Relaxed structures: amorphous Co78Si11Zr11

A learned potential made each cell by melting and quenching, and DFT then relaxed it at 0 K.

A cell of the glass, with its volume free (Co78Si11Zr11), relaxed in r2SCAN:
100
Lattice="10.6692 0 0 0 10.6692 0 0 0 10.6692" pbc="T T T"
Co 9.273 0.701 0.149
Co 7.395 6.982 0.067
Co 6.844 1.629 0.535
Co 2.36 3.037 0.558
Co 2.097 5.328 0.551
Co 8.952 5.331 0.562
Co 4.392 6.637 0.859
Co 1.917 7.573 1.004
Zr 9.454 8.425 0.997
Co 10.635 3.586 1.088
Si 1.254 9.822 1.115
Co 0.712 1.419 1.248
Co 4.636 2.412 1.216
Zr 6.537 4.45 1.193
Si 3.099 0.735 1.481
Co 5.343 10.568 1.6
Co 0.133 6.165 1.664
Co 8.778 2.378 1.988
Co 7.808 10.595 1.956
Co 3.72 4.664 2.102
Zr 6.338 8.178 2.148
Co 3.337 9.232 2.255
Co 10.015 0.105 2.605
Co 8.103 6.314 2.637
Co 1.397 4.418 2.687
Si 6.514 1.781 2.768
Co 2.595 2.553 3.018
Co 0.712 8.641 2.95
Co 9.59 4.483 3.059
Co 3.876 7.038 3.063
Co 5.637 5.691 3.294
Co 1.782 6.528 3.443
Co 0.097 2.383 3.543
Co 4.968 3.345 3.521
Co 1.537 0.351 3.557
Co 7.419 3.793 3.604
Co 8.618 8.88 3.573
Si 9.985 6.994 3.71
Co 6.718 10.328 4.041
Zr 4.132 0.746 4.122
Co 8.555 1.279 4.096
Co 4.982 8.866 4.268
Co 3.207 4.591 4.433
Si 2.626 8.752 4.385
Co 6.847 7.195 4.661
Si 10.433 9.682 4.817
Co 6.377 2.22 5.105
Si 8.203 5.364 5.06
Zr 0.521 4.923 5.217
Co 5.873 4.676 5.32
Co 0.803 7.703 5.363
Co 1.952 2.282 5.464
Co 9.096 3.209 5.47
Co 10.389 1.167 5.75
Zr 4.202 6.634 5.833
Co 8.376 10.138 5.784
Co 1.805 10.379 5.853
Co 4.158 3.14 5.977
Co 5.798 0.169 6.201
Si 6.288 8.594 6.33
Co 3.951 9.459 6.27
Zr 8.936 7.718 6.392
Si 7.915 1.507 6.622
Co 3.539 1.028 7.03
Co 7.17 3.839 7.012
Co 2.308 5.085 7.029
Co 2.304 8.043 7.037
Co 6.692 6.236 7.077
Co 0.375 3.096 7.153
Co 9.234 5.173 7.167
Co 0.194 9.405 7.365
Co 5.674 2.078 7.509
Si 0.568 6.617 7.456
Co 1.239 1.017 7.739
Co 4.954 4.653 7.731
Co 7.173 10.135 7.912
Co 9.509 0.658 8.079
Co 8.995 3.024 8.17
Co 4.789 8.465 8.157
Co 2.593 9.825 8.368
Zr 2.888 3.124 8.539
Co 7.122 7.926 8.67
Si 7.56 1.347 9.133
Co 7.813 5.088 9.093
Zr 3.074 6.595 9.071
Co 9.388 6.909 9.055
Co 9.083 9.229 9.096
Zr 0.213 4.774 9.402
Co 5.643 6.049 9.409
Zr 4.914 0.45 9.503
Co 6.084 3.265 9.476
Co 0.228 2.143 9.631
Co 0.802 8.014 9.563
Co 0.433 10.347 9.684
Co 2.387 0.963 9.967
Co 8.653 3.127 10.409
Co 4.257 4.402 10.402
Co 5.422 8.384 10.368
Co 3.262 9.169 10.505
Co 7.228 9.835 10.464

A cell of the glass, with its volume free (Co78Si11Zr11), relaxed in r2SCAN:
100
Lattice="10.6646 0 0 0 10.6646 0 0 0 10.6646" pbc="T T T"
Co 7.054 1.027 0.123
Zr 4.984 5.884 0.09
Si 9.105 4.381 0.296
Co 1.127 0.3 0.642
Co 7.479 9.291 0.615
Si 3.006 9.428 0.64
Si 9.36 0.626 0.733
Co 3.987 3.421 0.887
Co 5.113 8.394 0.868
Co 0.084 2.674 0.959
Co 9.354 6.869 0.995
Co 3.519 0.925 1.192
Co 2.901 7.181 1.243
Co 9.899 9.167 1.323
Zr 0.888 5.138 1.553
Co 6.942 7.04 1.578
Co 5.576 0.012 1.709
Co 5.657 2.281 1.924
Zr 8.212 2.528 2.222
Co 3.471 5.113 2.215
Co 1.378 8.684 2.162
Co 5.96 4.809 2.339
Co 2.091 2.447 2.398
Co 8.161 10.545 2.634
Co 10.496 0.952 2.687
Si 4.783 7.065 2.75
Co 3.759 9.171 2.746
Si 1.969 0.09 2.853
Co 8.516 8.156 2.933
Co 6.327 8.97 2.931
Zr 8.567 5.356 3.044
Co 0.01 7.213 3.095
Co 0.017 3.099 3.479
Co 4.366 3.238 3.561
Co 3.963 0.856 3.725
Co 2.473 6.837 3.731
Co 10.327 9.56 3.746
Co 2.288 4.277 3.944
Co 6.47 0.937 3.986
Co 6.651 6.927 4.147
Co 6.58 3.443 4.204
Co 0.288 5.386 4.445
Co 4.605 5.592 4.484
Co 2.189 9.137 4.574
Co 7.816 9.492 4.799
Co 1.181 0.848 4.885
Zr 5.012 9.32 5.089
Zr 9.317 1.119 5.172
Co 2.976 2.467 5.285
Co 9.168 3.996 5.404
Zr 9.03 7.24 5.53
Co 0.763 3.415 5.658
Si 7.174 5.192 5.686
Co 1.06 7.215 5.697
Co 5.103 1.495 5.791
Co 3.477 7.217 5.943
Si 0.224 9.404 5.908
Co 2.317 5.209 6.029
Co 7.359 2.652 6.148
Co 3.026 0.062 6.313
Co 7.038 0.313 6.46
Zr 4.819 4.006 6.489
Co 5.774 6.77 6.61
Si 6.86 8.712 7.035
Si 1.672 1.831 7.053
Co 10.604 5.289 7.065
Co 2.1 8.692 7.309
Co 8.919 9.537 7.278
Co 0.359 0.151 7.563
Co 10.284 2.715 7.551
Co 4.45 8.629 7.684
Co 5.137 0.137 7.772
Co 3.807 2.057 7.846
Co 10.425 7.859 7.766
Si 8.617 1.188 7.916
Co 8.036 6.815 7.894
Co 2.181 3.956 7.961
Co 3.926 6.114 8.098
Co 1.653 6.463 8.138
Zr 8.327 4.184 8.177
Co 6.42 2.13 8.372
Co 6.116 5.284 8.461
Zr 2.673 0.047 9.031
Co 7.216 10.153 8.959
Co 4.359 3.842 9.205
Co 6.191 7.834 9.239
Co 9.997 6.095 9.408
Si 0.355 1.585 9.463
Co 0.341 4.009 9.487
Co 9.784 10.257 9.48
Co 3.442 7.876 9.602
Co 8.676 8.187 9.621
Co 8.873 2.291 9.899
Co 5.136 9.997 9.998
Co 4.874 1.706 10.093
Co 2.432 5.292 10.08
Co 7.642 6.015 10.235
Zr 0.857 8.143 10.172
Co 2.299 2.602 10.268
Co 6.651 3.568 10.582

A cell of the glass, with its volume free (Co78Si11Zr11), relaxed in r2SCAN:
100
Lattice="10.6712 0 0 0 10.6712 0 0 0 10.6712" pbc="T T T"
Si 8.04 9.817 0.088
Co 4.027 4.667 0.237
Si 6.032 5.854 0.23
Co 4.432 7.559 0.21
Co 8.928 1.1 0.721
Zr 2.05 6.258 0.836
Co 2.054 8.919 0.828
Zr 9.792 7.632 0.921
Zr 2.305 0.947 0.952
Co 4.481 2.649 1.144
Co 10.554 4.81 1.078
Co 0.153 2.373 1.301
Si 8.583 3.362 1.416
Co 4.355 9.94 1.467
Co 6.362 4.079 1.583
Zr 6.498 0.973 1.95
Zr 6.511 8.097 2.044
Co 0.303 10.138 2.213
Co 4.507 5.793 2.274
Co 8.578 9.741 2.329
Co 8.524 5.591 2.416
Si 3.688 7.954 2.475
Zr 2.419 3.679 2.692
Co 1.285 8.03 2.93
Si 0.406 5.899 3.052
Co 2.475 9.976 3.101
Co 3.89 1.265 3.211
Co 10.353 3.675 3.275
Zr 9.37 1.33 3.427
Co 5.144 3.149 3.491
Co 9.614 7.819 3.492
Co 7.732 3.542 3.609
Si 6.283 5.3 3.608
Co 1.374 1.378 3.693
Co 2.72 6.263 3.826
Co 4.81 9.758 3.807
Co 7.595 7.004 4.252
Co 5.253 7.32 4.441
Co 9.456 5.376 4.615
Zr 7.457 9.653 4.634
Co 7.162 1.581 4.822
Co 3.047 8.315 4.818
Co 4.269 4.945 4.893
Zr 0.289 9.657 5.016
Co 1.593 4.628 5.058
Co 3.019 0.082 5.19
Co 3.034 2.675 5.187
Co 0.79 6.998 5.19
Co 0.308 2.782 5.407
Co 5.081 1.03 5.465
Co 6.072 3.469 5.589
Co 8.727 3.339 5.7
Co 9.242 7.414 5.845
Co 7.46 5.454 6.108
Co 5.115 9.226 6.089
Co 9.239 0.852 6.174
Co 1.283 1.039 6.434
Co 6.873 7.776 6.578
Co 2.427 6.248 6.723
Co 4.696 6.675 6.659
Co 6.892 0.214 6.923
Co 8.924 9.35 6.949
Co 3.561 4.145 6.988
Zr 10.489 5.119 7.041
Si 3.396 1.495 7.208
Zr 2.665 9.118 7.222
Co 0.323 7.858 7.44
Si 7.683 2.317 7.509
Co 5.828 4.417 7.622
Co 5.463 2.159 7.719
Co 9.997 2.472 7.654
Co 1.638 3.021 7.849
Co 0.238 10.357 7.939
Co 8.738 6.88 8.097
Co 4.864 10.511 8.128
Co 8.229 4.468 8.224
Co 5.025 8.086 8.526
Co 7.146 9.186 8.465
Co 6.613 6.301 8.554
Co 8.896 0.473 8.747
Si 2.05 5.086 8.894
Co 4.342 5.711 8.899
Co 2.252 0.643 8.951
Co 2.619 7.326 9.128
Co 3.763 3.073 9.173
Co 9.394 8.74 9.21
Co 6.824 1.002 9.483
Co 0.087 6.417 9.47
Si 0.957 8.7 9.516
Co 0.25 1.751 9.62
Co 10.505 4.081 9.584
Co 8.555 2.753 9.792
Co 6.202 3.506 9.832
Si 3.525 9.535 9.865
Co 4.612 1.139 10.14
Co 7.305 7.658 10.307
Co 5.785 9.657 10.354
Co 8.323 5.303 10.539
Co 1.921 3.388 10.556
Co 10.632 10.375 10.617

A cell of the glass, with its volume free (Co78Si11Zr11), relaxed in r2SCAN:
100
Lattice="10.6746 0 0 0 10.6746 0 0 0 10.6746" pbc="T T T"
Zr 6.069 6.413 0.245
Co 9.596 4.661 0.337
Co 2.879 0.358 0.531
Co 5.237 4.006 0.494
Si 1.714 2.433 0.573
Si 7.501 3.719 0.782
Co 10.158 2.435 0.925
Co 7.866 8.425 0.905
Co 5.82 9.329 0.981
Zr 10.612 8.097 1.078
Co 0.657 0.316 1.307
Co 8.003 1.552 1.334
Co 1.069 4.587 1.306
Zr 5.387 1.583 1.573
Co 8.313 6.107 1.646
Co 3.226 3.397 1.816
Co 2.107 6.661 1.848
Co 9.033 10.225 1.889
Si 4.334 5.297 2.242
Co 4.333 7.553 2.224
Co 2.093 9.172 2.167
Co 4.201 9.926 2.449
Co 6.494 4.677 2.683
Co 6.574 7.535 2.727
Co 10.381 5.794 2.753
Co 8.77 3.707 2.852
Co 6.872 10.108 2.945
Si 9.797 1.453 3.046
Zr 2.427 1.303 3.073
Co 8.903 8.168 3.1
Co 0.556 3.309 3.228
Co 2.296 4.926 3.432
Co 0.218 9.923 3.475
Co 0.737 7.658 3.687
Co 7.302 1.772 3.762
Co 4.764 3.246 3.836
Si 8.084 5.861 3.902
Si 4.913 0.621 4.086
Co 2.975 7.511 4.06
Co 4.994 8.867 4.458
Co 8.872 10.498 4.555
Zr 5.308 6.152 4.799
Si 7.296 8.386 4.781
Co 0.651 1.259 4.883
Co 2.517 9.833 4.856
Co 9.507 2.839 4.976
Co 7.081 3.916 5.041
Co 9.655 7.988 5.296
Co 1.721 3.422 5.439
Zr 10.464 5.344 5.361
Co 6.58 10.492 5.455
Co 3.313 1.742 5.554
Si 2.61 5.638 5.565
Co 5.683 1.97 5.723
Co 0.324 9.758 5.908
Co 1.415 7.58 5.968
Co 7.899 1.664 6.236
Co 4.407 3.833 6.204
Co 8.044 6.554 6.151
Co 4.314 10.42 6.321
Co 3.742 7.833 6.367
Co 9.994 1.205 6.786
Co 6.075 8.255 6.774
Co 8.499 4.133 6.869
Co 1.716 1.022 6.988
Co 6.254 5.41 7.25
Zr 8.335 9.602 7.184
Co 0.237 3.21 7.307
Si 2.102 9.344 7.441
Co 6.545 3.059 7.544
Co 3.703 5.577 7.498
Co 1.376 5.304 7.682
Co 4.472 1.811 7.834
Co 6.3 0.41 7.885
Co 2.595 3.206 7.929
Zr 10.489 7.567 7.976
Co 4.398 9.258 8.241
Co 10.627 10.277 8.245
Co 7.566 7.035 8.369
Co 9.727 5.088 8.5
Co 2.453 7.353 8.511
Co 4.994 7.032 8.573
Co 4.947 4.108 8.802
Co 2.907 0.349 8.857
Zr 8.832 2.389 9.055
Co 0.886 1.486 9.348
Co 7.36 4.645 9.306
Co 6.425 8.86 9.326
Co 0.673 3.801 9.615
Co 8.961 8.898 9.63
Co 6.253 2.241 9.774
Co 5.005 0.169 9.945
Co 3.714 2.383 10.041
Co 1.209 9.504 9.961
Co 0.719 6.246 10.105
Si 8.879 6.618 10.111
Zr 3.008 5.164 10.207
Co 7.393 0.092 10.271
Si 9.772 0.181 10.369
Zr 3.482 8.468 10.59
